Relaxed structures: NaBaCoH6

Shear strain was applied to NaBaCoH6 between [110] and [001]. The strain is the decrease of the right angle between them, in hundredths of a radian. Only the atoms relaxed in the strained cells.

NaBaCoH6 (F-43m), relaxed in PBEsol (GPAW):
{"group": "F-43m", "cell": {"a": 7.517}, "sites": [["Ba", "4b", 0, 0, 0.5], ["Co", "4c", 0.25, 0.25, 0.25], ["H", "24g", 0.0444, 0.25, 0.25], ["Na", "4a", 0, 0, 0]]}

NaBaCoH6 (F-43m), relaxed in vdW-DF2 (VASP):
{"group": "F-43m", "cell": {"a": 7.714}, "sites": [["Ba", "4b", 0, 0, 0.5], ["Co", "4c", 0.25, 0.25, 0.25], ["H", "24g", 0.0442, 0.25, 0.25], ["Na", "4a", 0, 0, 0]]}

NaBaCoH6 (F-43m), relaxed in LC-ωPBE (VASP):
{"group": "F-43m", "cell": {"a": 7.551}, "sites": [["Ba", "4b", 0, 0, 0.5], ["Co", "4c", 0.25, 0.25, 0.25], ["H", "24g", 0.0462, 0.25, 0.25], ["Na", "4a", 0, 0, 0]]}

NaBaCoH6 (F-43m), +1.12% shear strain between [110] and [001], relaxed in HSE06 (VASP):
{"group": "Cm", "cell": {"a": 9.211, "b": 5.346, "c": 5.347, "beta": 124.84}, "sites": [["Ba", "2a", 0, 0.5, 0.5018], ["Co", "2a", 0.25, 0.5, 0.2491], ["H", "2a", 0.0453, 0.5, 0.0462], ["H", "2a", 0.4547, 0.5, 0.4525], ["H", "4b", 0.2492, 0.2954, 0.4531], ["H", "4b", 0.2508, 0.2951, 0.0453], ["Na", "2a", 0.0002, 0, 0.0037]]}

NaBaCoH6 (F-43m), +1.12% shear strain between [110] and [001], relaxed in PBEsol (GPAW):
{"group": "Cm", "cell": {"a": 9.158, "b": 5.316, "c": 5.316, "beta": 124.84}, "sites": [["Ba", "2a", 0.5, 0, 0.5019], ["Co", "2a", 0.25, 0.5, 0.2494], ["H", "2a", 0.0444, 0.5, 0.0455], ["H", "2a", 0.4556, 0.5, 0.4535], ["H", "4b", 0.2491, 0.2945, 0.4541], ["H", "4b", 0.2508, 0.2942, 0.0446], ["Na", "2a", 0.0001, 0, 0.0023]]}

NaBaCoH6 (F-43m), +1.12% shear strain between [110] and [001], relaxed in r2SCAN (VASP):
{"group": "Cm", "cell": {"a": 9.215, "b": 5.349, "c": 5.349, "beta": 124.84}, "sites": [["Ba", "2a", 0.5, 0, 0.4981], ["Co", "2a", 0.2499, 0, 0.7508], ["H", "2a", 0.0457, 0, 0.5483], ["H", "2a", 0.454, 0, 0.9531], ["H", "4b", 0.2491, 0.2043, 0.9542], ["H", "4b", 0.2507, 0.204, 0.5474], ["Na", "2a", 0.001, 0, 0.9964]]}

NaBaCoH6 (F-43m), +1.12% shear strain between [110] and [001], relaxed in vdW-DF2 (VASP):
{"group": "Cm", "cell": {"a": 9.397, "b": 5.454, "c": 5.454, "beta": 124.84}, "sites": [["Ba", "2a", 0, 0.5, 0.498], ["Co", "2a", 0.25, 0, 0.7509], ["H", "2a", 0.0442, 0, 0.5465], ["H", "2a", 0.4559, 0, 0.9549], ["H", "4b", 0.2492, 0.206, 0.9559], ["H", "4b", 0.2508, 0.2057, 0.5458], ["Na", "2a", 0.4998, 0.5, 0.9964]]}

NaBaCoH6 (F-43m), +1.12% shear strain between [110] and [001], relaxed in LC-ωPBE (VASP):
{"group": "Cm", "cell": {"a": 9.199, "b": 5.339, "c": 5.339, "beta": 124.84}, "sites": [["Ba", "2a", 0, 0.5, 0.5018], ["Co", "2a", 0.25, 0.5, 0.2492], ["H", "2a", 0.0461, 0.5, 0.0472], ["H", "2a", 0.4538, 0.5, 0.4516], ["H", "4b", 0.2492, 0.2963, 0.4522], ["H", "4b", 0.2508, 0.296, 0.0462], ["Na", "2a", 0.0002, 0, 0.0033]]}

NaBaCoH6 (F-43m), +2.25% shear strain between [110] and [001], relaxed in HSE06 (VASP):
{"group": "Cm", "cell": {"a": 9.162, "b": 5.346, "c": 5.347, "beta": 124.4}, "sites": [["Ba", "2a", 0.5, 0, 0.5036], ["Co", "2a", 0.2499, 0.5, 0.2484], ["H", "2a", 0.0452, 0.5, 0.0473], ["H", "2a", 0.4547, 0.5, 0.4504], ["H", "4b", 0.2483, 0.2956, 0.4515], ["H", "4b", 0.2515, 0.2949, 0.0454], ["Na", "2a", 0.0006, 0, 0.0065]]}

NaBaCoH6 (F-43m), +2.25% shear strain between [110] and [001], relaxed in PBEsol (GPAW):
{"group": "Cm", "cell": {"a": 9.109, "b": 5.316, "c": 5.316, "beta": 124.4}, "sites": [["Ba", "2a", 0.5, 0, 0.5038], ["Co", "2a", 0.2499, 0.5, 0.2487], ["H", "2a", 0.0443, 0.5, 0.0467], ["H", "2a", 0.4556, 0.5, 0.4514], ["H", "4b", 0.2482, 0.2947, 0.4526], ["H", "4b", 0.2516, 0.2941, 0.0448], ["Na", "2a", 0.0005, 0, 0.0048]]}

NaBaCoH6 (F-43m), +2.25% shear strain between [110] and [001], relaxed in r2SCAN (VASP):
{"group": "Cm", "cell": {"a": 9.166, "b": 5.349, "c": 5.349, "beta": 124.4}, "sites": [["Ba", "2a", 0, 0.5, 0.4962], ["Co", "2a", 0.25, 0, 0.7514], ["H", "2a", 0.0458, 0, 0.5502], ["H", "2a", 0.4541, 0, 0.9519], ["H", "4b", 0.2484, 0.2045, 0.9539], ["H", "4b", 0.2516, 0.2039, 0.5489], ["Na", "2a", 0.0001, 0, 0.9948]]}

NaBaCoH6 (F-43m), +2.25% shear strain between [110] and [001], relaxed in vdW-DF2 (VASP):
{"group": "Cm", "cell": {"a": 9.347, "b": 5.454, "c": 5.454, "beta": 124.4}, "sites": [["Ba", "2a", 0.5, 0, 0.496], ["Co", "2a", 0.2501, 0, 0.7519], ["H", "2a", 0.0442, 0, 0.5489], ["H", "2a", 0.456, 0, 0.9542], ["H", "4b", 0.2485, 0.2061, 0.956], ["H", "4b", 0.2518, 0.2057, 0.5477], ["Na", "2a", 0.4991, 0.5, 0.9916]]}

NaBaCoH6 (F-43m), +2.25% shear strain between [110] and [001], relaxed in LC-ωPBE (VASP):
{"group": "Cm", "cell": {"a": 9.15, "b": 5.339, "c": 5.34, "beta": 124.4}, "sites": [["Ba", "2a", 0.5, 0, 0.5037], ["Co", "2a", 0.2499, 0.5, 0.2484], ["H", "2a", 0.0461, 0.5, 0.0483], ["H", "2a", 0.4538, 0.5, 0.4495], ["H", "4b", 0.2483, 0.2965, 0.4507], ["H", "4b", 0.2515, 0.2958, 0.0463], ["Na", "2a", 0.0006, 0, 0.006]]}

NaBaCoH6 (F-43m), +3.38% shear strain between [110] and [001], relaxed in HSE06 (VASP):
{"group": "Cm", "cell": {"a": 9.113, "b": 5.346, "c": 5.347, "beta": 123.97}, "sites": [["Ba", "2a", 0.4999, 0, 0.5054], ["Co", "2a", 0.2498, 0.5, 0.2475], ["H", "2a", 0.0451, 0.5, 0.0482], ["H", "2a", 0.4546, 0.5, 0.4482], ["H", "4b", 0.2473, 0.2957, 0.4498], ["H", "4b", 0.2522, 0.2948, 0.0454], ["Na", "2a", 0.0015, 0, 0.0104]]}

NaBaCoH6 (F-43m), +3.38% shear strain between [110] and [001], relaxed in r2SCAN (VASP):
{"group": "Cm", "cell": {"a": 9.117, "b": 5.349, "c": 5.35, "beta": 123.97}, "sites": [["Ba", "2a", 0.0001, 0.5, 0.4943], ["Co", "2a", 0.2504, 0, 0.7522], ["H", "2a", 0.0462, 0, 0.5522], ["H", "2a", 0.4545, 0, 0.951], ["H", "4b", 0.2479, 0.2046, 0.9538], ["H", "4b", 0.2529, 0.2039, 0.5507], ["Na", "2a", 0.4972, 0.5, 0.9914]]}

NaBaCoH6 (F-43m), +3.38% shear strain between [110] and [001], relaxed in vdW-DF2 (VASP):
{"group": "Cm", "cell": {"a": 9.296, "b": 5.454, "c": 5.455, "beta": 123.97}, "sites": [["Ba", "2a", 0.5, 0, 0.4939], ["Co", "2a", 0.2503, 0, 0.753], ["H", "2a", 0.0444, 0, 0.5513], ["H", "2a", 0.4561, 0, 0.9536], ["H", "4b", 0.2478, 0.2063, 0.9562], ["H", "4b", 0.2529, 0.2057, 0.5498], ["Na", "2a", 0.498, 0.5, 0.9862]]}
